Relaxed point defects in SnHf2GeNi2 (P-4m2)

Each is one defect in a periodic cell, named by the atoms that it adds and removes. Nearby atoms may have rearranged, and its site needn't be the most stable one. Unless it was free, the lattice is the bulk crystal's, which may come from another functional.

One interstitial Sn atom (Ge18Hf36Ni36Sn19, charge +4), relaxed in r2SCAN+rVV10:
109
Lattice="-4.195 -12.5851 0 -8.3901 8.3901 -5.9357 4.195 4.195 -11.8715" pbc="T T T"
Ni -4.195 6.344 -16.312
Ni -4.187 10.483 -16.277
Ge -6.311 -2.151 -14.857
Hf -4.193 -0.218 -14.888
Sn -6.397 2.093 -14.899
Hf -4.192 4.402 -14.886
Ge -6.313 6.339 -14.859
Ge -2.075 6.321 -14.857
Hf -8.451 -0.059 -14.844
Hf -4.202 8.403 -14.84
Ge -4.013 2.095 -13.553
Ni -2.086 -4.18 -13.411
Ni -6.276 -0.056 -13.389
Ni -2.127 0.063 -13.421
Ni -2.121 4.143 -13.416
Ni -6.278 4.245 -13.393
Ni -6.298 8.391 -13.411
Ni -2.096 8.374 -13.411
Hf -2.108 -6.29 -11.891
Sn -4.185 -4.191 -11.877
Sn 0.013 -4.195 -11.879
Hf -10.482 -2.101 -11.868
Hf -6.306 -2.131 -11.861
Hf -2.084 -2.099 -11.871
Sn -8.391 -0.002 -11.87
Sn 0.016 0.013 -11.87
Hf 2.116 2.102 -11.877
Sn 0.015 4.191 -11.867
Hf -6.309 6.32 -11.857
Hf -2.083 6.297 -11.866
Sn -4.201 8.382 -11.879
Sn -4.199 -0.076 -11.8
Hf -6.318 2.094 -11.766
Sn -4.203 4.27 -11.798
Hf -2.024 2.1 -11.717
Ni -0.087 -6.288 -10.387
Ni -4.198 -6.291 -10.344
Ni -8.385 -2.101 -10.339
Ni -4.187 -2.129 -10.307
Ni -0.004 -2.081 -10.348
Ni -8.398 2.096 -10.324
Ni -4.185 2.096 -10.3
Ni 0.032 2.102 -10.306
Ni -4.186 6.325 -10.309
Ge -6.282 -6.294 -8.907
Ge -2.101 -6.292 -8.909
Hf -8.382 -4.189 -8.902
Hf -4.194 -4.21 -8.901
Hf -0.063 -4.134 -8.91
Ge -10.479 -2.1 -8.93
Ge -6.289 -2.101 -8.916
Ge -2.106 -2.08 -8.905
Hf -8.386 -0.013 -8.903
Hf -4.19 -0.01 -8.872
Hf -0.002 -0.001 -8.894
Ge -6.309 2.099 -8.879
Ge 2.094 2.086 -8.9
Hf -8.392 4.206 -8.906
Hf -4.182 4.207 -8.879
Hf 0.011 4.211 -8.894
Ge -6.287 6.293 -8.909
Ge -2.07 2.1 -8.847
Ni -2.099 -8.391 -7.467
Ni -10.473 -4.193 -7.481
Ni -6.288 -4.198 -7.478
Ni -2.101 -4.192 -7.475
Ni -10.473 -0.001 -7.477
Ni -6.289 -0.001 -7.474
Ni -2.098 0.006 -7.47
Ni -6.286 4.194 -7.489
Ni -2.088 4.19 -7.475
Hf -6.279 -6.306 -5.953
Hf -10.484 -2.098 -6.018
Hf -6.267 -2.102 -5.987
Hf -6.285 2.103 -5.952
Sn -8.383 4.209 -5.958
Hf -6.287 6.285 -5.963
Sn -4.188 -8.399 -5.93
Hf -2.103 -6.294 -5.935
Sn -8.376 -4.198 -5.936
Sn -4.187 -4.203 -5.939
Sn 0 -4.198 -5.936
Hf -2.077 -2.095 -5.943
Sn -8.379 -0.002 -5.937
Sn -4.186 0.007 -5.926
Sn -0.003 0.01 -5.932
Hf -2.091 2.096 -5.918
Sn -4.188 4.173 -5.941
Sn -8.379 8.389 -5.943
Ni -8.385 -6.352 -4.437
Ni -4.191 -6.297 -4.392
Ni -4.133 -2.1 -4.423
Ni 0.006 -2.095 -4.4
Ni -4.193 2.091 -4.387
Ni 0.009 2.096 -4.393
Ni -8.304 -2.101 -4.325
Ge -6.097 -2.093 -3.101
Hf -4.179 -8.396 -2.968
Ge -6.263 -6.326 -2.989
Ge -2.083 -6.301 -2.974
Hf -4.155 -4.221 -2.972
Ge -2.078 -2.096 -2.973
Hf -4.148 0.019 -2.965
Hf 0.008 -0.002 -2.969
Ge -2.074 2.104 -2.97
Hf -4.181 4.171 -2.963
Ni -2.1 -4.192 -1.545
Ni -2.091 0.002 -1.541
Hf -2.097 -6.284 -0.026

One Hf vacancy (Ge18Hf35Ni36Sn18, charge -4), relaxed in r2SCAN+rVV10:
107
Lattice="-4.195 -12.5851 0 -8.3901 8.3901 -5.9357 4.195 4.195 -11.8715" pbc="T T T"
Ni -4.198 6.284 -16.275
Ni -4.189 10.498 -16.272
Ge -6.288 2.095 -14.898
Ge -6.29 -2.098 -14.843
Hf -8.378 0.012 -14.841
Hf -4.198 0.007 -14.843
Ge -2.077 2.099 -14.824
Hf -4.205 4.182 -14.845
Ge -6.285 6.29 -14.844
Ge -2.1 6.285 -14.844
Hf -4.193 8.39 -14.847
Ni -2.086 -4.197 -13.406
Ni -6.285 -0.013 -13.389
Ni -2.073 -0.007 -13.398
Ni -6.289 4.204 -13.391
Ni -2.082 4.2 -13.399
Ni -6.291 8.397 -13.411
Ni -2.094 8.383 -13.41
Sn 0.138 -4.326 -11.873
Sn -4.179 -4.205 -11.874
Hf -6.285 -2.102 -11.868
Hf -2.048 -2.134 -11.871
Sn -8.39 0 -11.875
Sn -4.169 -0.018 -11.878
Sn 0.036 0.007 -11.869
Hf -6.286 2.09 -11.889
Hf -2.086 2.095 -11.871
Hf 2.14 2.14 -11.866
Sn -4.187 4.186 -11.879
Sn 0.018 4.205 -11.865
Hf -6.292 6.295 -11.873
Hf -2.098 6.294 -11.866
Sn -4.194 8.391 -11.873
Hf -2.066 -6.288 -11.842
Ni -8.382 -2.098 -10.353
Ni -4.211 -6.29 -10.319
Ni -4.18 -2.106 -10.334
Ni 0.012 -2.104 -10.339
Ni -8.389 2.106 -10.347
Ni -4.188 2.088 -10.333
Ni 0.009 2.103 -10.328
Ni -4.195 6.282 -10.343
Ni -0.087 -6.29 -10.235
Ge -2.112 -6.29 -8.887
Hf -8.408 -4.184 -8.898
Hf -4.204 -4.195 -8.898
Hf 0.013 -4.208 -8.911
Ge -6.295 -2.101 -8.906
Ge -2.088 -2.105 -8.91
Hf -8.405 -0.011 -8.901
Hf -4.205 -0.012 -8.903
Hf 0.007 -0.007 -8.907
Ge -6.298 2.083 -8.916
Ge -2.095 2.096 -8.906
Ge 2.105 2.108 -8.899
Hf -8.391 4.196 -8.91
Hf -4.206 4.191 -8.907
Hf -0.004 4.199 -8.897
Ge -6.294 6.279 -8.923
Ge -2.114 6.298 -8.901
Ge -10.491 -2.095 -8.849
Ni -10.489 -4.282 -7.57
Ni -10.488 0.092 -7.573
Ni -2.113 -8.389 -7.462
Ni -6.31 -4.189 -7.469
Ni -2.111 -4.187 -7.466
Ni -6.306 -0.01 -7.473
Ni -2.101 0.001 -7.48
Ni -6.302 4.174 -7.489
Ni -2.115 4.2 -7.477
Hf -10.481 2.073 -5.961
Hf -6.296 6.318 -5.96
Hf -2.104 -10.482 -5.913
Sn -4.22 -8.372 -5.931
Hf -6.342 -6.258 -5.935
Hf -2.105 -6.29 -5.932
Sn -4.213 -4.18 -5.936
Sn 0.001 -4.196 -5.949
Sn -12.449 -4.063 -5.932
Sn -8.524 -4.067 -5.934
Hf -6.324 -2.098 -5.908
Hf -2.099 -2.096 -5.934
Sn -8.522 -0.133 -5.938
Sn -4.207 -0.007 -5.939
Sn -0.003 0.004 -5.938
Hf -6.335 2.057 -5.941
Hf -2.111 2.1 -5.934
Sn -8.387 4.197 -5.939
Sn -4.225 4.19 -5.939
Ni -8.398 -6.287 -4.403
Ni -4.211 -6.273 -4.407
Ni -4.18 -2.091 -4.386
Ni -0.003 -2.1 -4.41
Ni -4.209 2.094 -4.401
Ni -0.019 2.104 -4.42
Ni -8.301 -2.1 -4.299
Hf -8.385 -8.388 -2.97
Hf -4.185 -8.395 -2.963
Ge -6.29 -6.289 -2.971
Ge -2.098 -6.273 -2.987
Hf -4.188 -4.191 -2.965
Ge -2.081 -2.083 -2.968
Hf -4.184 0.004 -2.961
Hf 0.01 0.016 -2.961
Ge -2.098 2.101 -2.969
Ni -2.087 -4.17 -1.547
Ni -2.083 0.013 -1.529

Ni in place of one Sn atom (Ge18Hf36Ni37Sn17, charge -4), relaxed in r2SCAN+rVV10:
108
Lattice="-4.195 -12.5851 0 -8.3901 8.3901 -5.9357 4.195 4.195 -11.8715" pbc="T T T"
Ni -4.207 6.264 -16.272
Ni -4.194 10.409 -16.202
Hf -8.391 -0.004 -15.04
Hf -4.215 -0.005 -14.85
Ge -6.296 -2.117 -14.844
Ge -6.302 2.104 -14.839
Hf -4.211 4.174 -14.845
Ge -6.294 6.294 -14.829
Ge -2.105 6.281 -14.844
Hf -4.195 8.352 -14.814
Ni -2.075 -4.199 -13.417
Ni -6.288 -0.004 -13.432
Ni -2.091 0.004 -13.411
Ni -6.291 4.206 -13.389
Ni -2.116 4.186 -13.414
Ni -6.304 8.379 -13.379
Ni -2.075 8.368 -13.397
Hf -1.924 -6.461 -11.869
Sn -4.123 -4.246 -11.872
Sn 0.005 -4.187 -11.858
Hf -6.267 -2.112 -11.89
Hf -2.075 -2.085 -11.876
Sn -8.38 -0.006 -11.942
Sn -4.192 0 -11.885
Sn 0.057 0.057 -11.863
Hf -6.298 2.092 -11.88
Hf -2.092 2.095 -11.861
Hf 2.266 2.266 -11.863
Sn -4.191 4.191 -11.871
Sn 0.001 4.191 -11.883
Ni 4.193 4.196 -11.869
Hf -2.078 6.284 -11.86
Sn -4.183 8.384 -11.873
Hf -6.299 6.296 -11.84
Ni -8.369 -2.09 -10.358
Ni -4.172 -6.309 -10.325
Ni 0.002 -6.217 -10.267
Ni -4.178 -2.098 -10.339
Ni 0.005 -2.066 -10.326
Ni -8.394 2.097 -10.339
Ni -4.198 2.092 -10.328
Ni 0.011 2.115 -10.318
Ni -4.177 6.281 -10.335
Ge -2.08 -6.281 -8.9
Hf -8.359 -4.195 -8.928
Hf -4.18 -4.205 -8.912
Hf 0 -4.162 -8.878
Ge -10.476 -2.107 -8.914
Ge -6.279 -2.099 -8.92
Ge -2.092 -2.082 -8.898
Hf -8.405 -0.006 -8.923
Hf -4.196 -0.003 -8.907
Hf 0.004 0.018 -8.881
Ge -6.304 2.097 -8.912
Ge -2.095 2.107 -8.898
Ge 2.112 2.084 -8.894
Hf -8.398 4.213 -8.889
Hf -4.205 4.194 -8.895
Hf 0.025 4.195 -8.91
Ge -6.285 6.302 -8.901
Ge -2.08 6.282 -8.904
Ni -2.097 -8.389 -7.489
Ni -10.415 -4.194 -7.542
Ni -6.274 -4.201 -7.482
Ni -2.102 -4.175 -7.455
Ni -10.506 -0.012 -7.49
Ni -6.307 -0.007 -7.489
Ni -2.105 0.013 -7.463
Ni -6.317 4.204 -7.484
Ni -2.102 4.199 -7.47
Sn -8.389 -4.201 -5.952
Hf -2.099 -10.486 -5.929
Sn -4.19 -8.396 -5.936
Hf -6.298 -6.299 -5.926
Hf -2.095 -6.299 -5.942
Sn -4.197 -4.2 -5.936
Sn -0.003 -4.185 -5.919
Hf -10.659 -2.267 -5.939
Hf -6.31 -2.103 -5.938
Hf -2.1 -2.085 -5.911
Sn -8.45 -0.06 -5.949
Sn -4.211 0.002 -5.945
Sn -0.01 0.008 -5.866
Hf -6.324 2.085 -5.949
Hf -2.115 2.115 -5.918
Sn -8.394 4.189 -5.923
Sn -4.261 4.245 -5.939
Hf -6.464 6.462 -5.935
Ni -8.4 -6.279 -4.392
Ni -4.194 -6.297 -4.393
Ni -8.41 -2.122 -4.397
Ni -4.217 -2.105 -4.407
Ni -0.005 -2.093 -4.367
Ni -4.224 2.111 -4.419
Ni -0.007 2.104 -4.379
Hf -8.382 -8.388 -2.969
Hf -4.196 -8.412 -2.958
Ge -6.288 -6.291 -2.97
Ge -2.097 -6.293 -2.974
Hf -4.188 -4.194 -2.959
Ge -6.305 -2.108 -2.972
Ge -2.112 -2.087 -2.968
Hf -4.227 0.002 -2.991
Ge -2.115 2.092 -2.972
Hf -0.004 0.005 -2.766
Ni -2.173 0.002 -1.601
Ni -2.085 -4.181 -1.544
Hf -2.1 -6.292 -0.012

Ni in place of one Ge atom (Ge17Hf36Ni37Sn18, charge -4), relaxed in r2SCAN+rVV10:
108
Lattice="-4.195 -12.5851 0 -8.3901 8.3901 -5.9357 4.195 4.195 -11.8715" pbc="T T T"
Hf -6.294 6.27 -17.783
Ni -4.206 6.284 -16.272
Ni -4.191 10.494 -16.264
Ge -2.133 6.252 -14.85
Ge -6.297 -2.111 -14.819
Hf -8.271 0.118 -14.835
Hf -4.316 0.12 -14.839
Ni -6.295 2.101 -14.836
Hf -4.32 4.073 -14.842
Ge -6.288 6.309 -14.818
Hf -4.201 8.388 -14.841
Hf -0.023 8.393 -14.848
Ni -2.118 -4.184 -13.435
Ni -2.104 0.008 -13.417
Ni -2.115 4.177 -13.419
Ni -6.292 8.426 -13.401
Ni -2.108 8.36 -13.41
Ni -6.291 -0.135 -13.335
Ni -6.291 4.331 -13.335
Hf -6.292 2.095 -12.08
Hf -2.141 -6.297 -11.903
Sn -4.201 -4.206 -11.877
Sn -0.021 -4.202 -11.88
Hf -2.094 -2.099 -11.873
Sn -8.376 -0.019 -11.86
Sn -4.199 -0.024 -11.873
Sn -0.003 -0.006 -11.874
Hf -2.123 2.09 -11.893
Hf 2.097 2.095 -11.863
Sn -8.375 4.21 -11.864
Sn -4.205 4.208 -11.867
Sn -0.02 4.181 -11.881
Sn 4.174 4.199 -11.873
Hf -2.113 6.278 -11.874
Sn -4.197 8.392 -11.861
Hf -10.485 -2.083 -11.85
Hf -6.292 -2.14 -11.835
Hf -6.295 6.336 -11.835
Ni -0.133 -6.294 -10.409
Ni -4.192 2.095 -10.351
Ni -4.223 -6.305 -10.338
Ni -8.401 -2.107 -10.302
Ni -4.177 -2.115 -10.318
Ni 0.012 -2.104 -10.33
Ni -8.39 2.099 -10.345
Ni -0.006 2.095 -10.337
Ni -4.194 6.3 -10.308
Ge -6.286 2.098 -8.964
Ge -2.103 -6.299 -8.927
Hf 0.127 -4.318 -8.904
Hf -8.399 -4.194 -8.882
Hf -4.171 -4.212 -8.903
Ge -6.281 -2.105 -8.903
Ge -2.055 -2.13 -8.905
Hf -8.395 0.007 -8.899
Hf -4.181 0 -8.918
Hf 0.015 -0.005 -8.906
Ge -2.092 2.099 -8.918
Ge 2.13 2.135 -8.902
Hf -8.389 4.187 -8.904
Hf -4.202 4.183 -8.908
Hf 0.011 4.192 -8.903
Ge -6.297 6.297 -8.882
Ge -2.098 6.287 -8.903
Ge -10.491 -2.094 -8.841
Ni -2.087 -8.379 -7.472
Ni -6.273 -4.211 -7.484
Ni -2.076 -4.207 -7.478
Ni -10.491 0.008 -7.459
Ni -6.275 0.011 -7.496
Ni -2.086 0.009 -7.479
Ni -6.297 4.201 -7.472
Ni -2.098 4.192 -7.474
Ni -10.492 -4.194 -7.447
Hf -2.065 -6.295 -5.954
Hf -6.246 -2.101 -5.967
Sn -4.185 -8.379 -5.938
Hf -6.294 -6.291 -5.926
Sn -8.375 -4.188 -5.938
Sn -4.169 -4.207 -5.943
Hf -2.083 -2.102 -5.946
Sn -8.372 -0.01 -5.947
Sn -4.181 0.003 -5.949
Sn 0 0.017 -5.93
Hf -6.301 2.096 -5.945
Hf -2.098 2.106 -5.938
Sn -8.391 4.195 -5.932
Sn -4.204 4.206 -5.94
Hf -6.299 6.312 -5.908
Hf -10.49 -2.095 -5.728
Ni -8.258 -2.098 -4.476
Ni -8.404 -6.283 -4.397
Ni -4.186 -6.29 -4.399
Ni -4.166 -2.103 -4.407
Ni -0.008 -2.081 -4.374
Ni -4.202 2.098 -4.41
Ni -0.008 2.109 -4.391
Hf -4.194 -8.382 -2.961
Ge -6.326 -6.261 -2.975
Ge -2.094 -6.293 -2.969
Hf -4.2 -4.196 -2.967
Ge -6.284 -2.102 -2.994
Ge -2.093 -2.099 -2.969
Hf -4.218 -0.009 -2.976
Hf 0.002 0.011 -2.953
Ge -2.111 2.1 -2.983
Ni -2.119 -0.011 -1.556
Ni -2.099 -4.202 -1.534

Ni in place of one Sn atom (Ge18Hf36Ni37Sn17, charge -3, atomic moments summing to 0.9 μB), loosely relaxed in r2SCAN+rVV10:
108
Lattice="-4.195 -12.5851 0 -8.3901 8.3901 -5.9357 4.195 4.195 -11.8715" pbc="T T T"
Ni -4.206 6.271 -16.273
Ni -4.177 10.44 -16.22
Hf -8.383 -0.002 -15
Ge -6.288 -2.114 -14.838
Hf -4.21 -0.006 -14.847
Ge -6.303 2.099 -14.838
Hf -4.207 4.177 -14.848
Ge -6.292 6.294 -14.834
Ge -2.103 6.284 -14.846
Hf -4.189 8.367 -14.824
Ni -2.08 -4.195 -13.415
Ni -6.289 -0.003 -13.426
Ni -2.09 0.005 -13.41
Ni -6.293 4.202 -13.398
Ni -2.109 4.187 -13.417
Ni -6.298 8.384 -13.392
Ni -2.08 8.373 -13.399
Ni -0.011 -8.378 -11.878
Hf -1.976 -6.413 -11.866
Sn -4.139 -4.231 -11.872
Sn 0.004 -4.192 -11.864
Hf -6.272 -2.109 -11.882
Hf -2.077 -2.085 -11.874
Sn -8.383 -0.005 -11.927
Sn -4.191 0 -11.883
Sn 0.057 0.053 -11.866
Hf -6.297 2.093 -11.876
Hf -2.089 2.096 -11.863
Hf 2.26 2.255 -11.871
Sn -4.191 4.19 -11.874
Sn 0.002 4.194 -11.881
Hf -6.297 6.295 -11.852
Hf -2.082 6.285 -11.867
Sn -4.185 8.384 -11.873
Ni -4.181 -6.304 -10.328
Ni -0.02 -6.249 -10.288
Ni -8.377 -2.094 -10.349
Ni -4.182 -2.097 -10.337
Ni 0.006 -2.075 -10.33
Ni -8.394 2.095 -10.337
Ni -4.196 2.092 -10.33
Ni 0.02 2.115 -10.325
Ni -4.18 6.282 -10.339
Ge -2.09 -6.281 -8.898
Hf -8.372 -4.201 -8.921
Hf -4.186 -4.202 -8.909
Hf -0.004 -4.176 -8.887
Ge -10.485 -2.108 -8.911
Ge -6.284 -2.101 -8.915
Ge -2.092 -2.085 -8.9
Hf -8.405 -0.007 -8.917
Hf -4.197 -0.002 -8.906
Hf 0.005 0.014 -8.889
Ge -6.301 2.096 -8.911
Ge -2.091 2.106 -8.902
Ge 2.112 2.093 -8.899
Hf -8.394 4.21 -8.895
Hf -4.202 4.193 -8.899
Hf 0.022 4.196 -8.91
Ge -6.285 6.294 -8.908
Ge -2.086 6.285 -8.906
Ni -2.094 -8.389 -7.487
Ni -10.447 -4.21 -7.527
Ni -6.281 -4.199 -7.48
Ni -2.102 -4.178 -7.459
Ni -10.506 -0.019 -7.485
Ni -6.306 -0.008 -7.484
Ni -2.102 0.012 -7.468
Ni -6.312 4.202 -7.483
Ni -2.1 4.198 -7.473
Hf -2.098 -10.486 -5.931
Sn -4.19 -8.395 -5.937
Hf -6.296 -6.299 -5.929
Hf -2.095 -6.298 -5.94
Sn -8.388 -4.203 -5.95
Sn -4.197 -4.197 -5.935
Sn -0.002 -4.189 -5.925
Hf -10.64 -2.265 -5.928
Hf -6.307 -2.102 -5.934
Hf -2.1 -2.086 -5.917
Sn -8.446 -0.055 -5.946
Sn -4.207 0.002 -5.945
Sn -0.007 0.007 -5.885
Hf -6.319 2.085 -5.947
Hf -2.112 2.113 -5.924
Sn -8.391 4.191 -5.928
Sn -4.248 4.235 -5.94
Hf -6.426 6.427 -5.934
Ni -8.397 -6.281 -4.395
Ni -4.193 -6.295 -4.393
Ni -8.413 -2.122 -4.398
Ni -4.212 -2.099 -4.402
Ni -0.005 -2.096 -4.379
Ni -4.219 2.109 -4.417
Ni -0.005 2.101 -4.384
Hf -8.382 -8.388 -2.97
Hf -4.198 -8.407 -2.962
Ge -6.288 -6.289 -2.97
Ge -2.096 -6.293 -2.973
Hf -4.187 -4.193 -2.96
Ge -6.302 -2.105 -2.971
Ge -2.105 -2.085 -2.97
Hf -4.213 0.007 -2.985
Ge -2.111 2.101 -2.977
Hf -0.004 -0.006 -2.818
Ni -2.139 0.024 -1.583
Ni -2.082 -4.176 -1.543
Hf -2.1 -6.294 -0.013
